Relaxed structures from a DFT study of gaseous Ge(CF3); name: (trifluoromethyl)germanium

They can include metastable forms and fragments. An ion may have rearranged or come apart. Learned potentials proposed many of the starting structures.

The neutral form of Ge(CF3) (1 C, 3 F and 1 Ge atoms, doublet), relaxed in ωB97X-D3(BJ):
5
pbc="F F F"
Ge 0.338 -0.405 1.88
F -0.321 -1.125 -0.697
C -0.011 0.06 -0.094
F -1.048 0.896 -0.322
F 1.042 0.575 -0.767

The cation of Ge(CF3) (1 C, 3 F and 1 Ge atoms, charge +1, singlet), relaxed in ωB97X-D3(BJ):
5
pbc="F F F"
Ge 0.736 0.461 1.538
F -0.78 1.249 1.488
C 0.144 -0.402 -0.584
F -0.85 0.013 -1.236
F 0.749 -1.321 -1.206

The anion of Ge(CF3) (1 C, 3 F and 1 Ge atoms, charge -1, triplet), relaxed in ωB97X-D3(BJ):
5
pbc="F F F"
Ge 1.705 -0.608 -0.904
F -1.173 -0.741 -0.259
C -0.059 0.021 0.032
F -0.455 1.306 -0.28
F -0.018 0.021 1.411
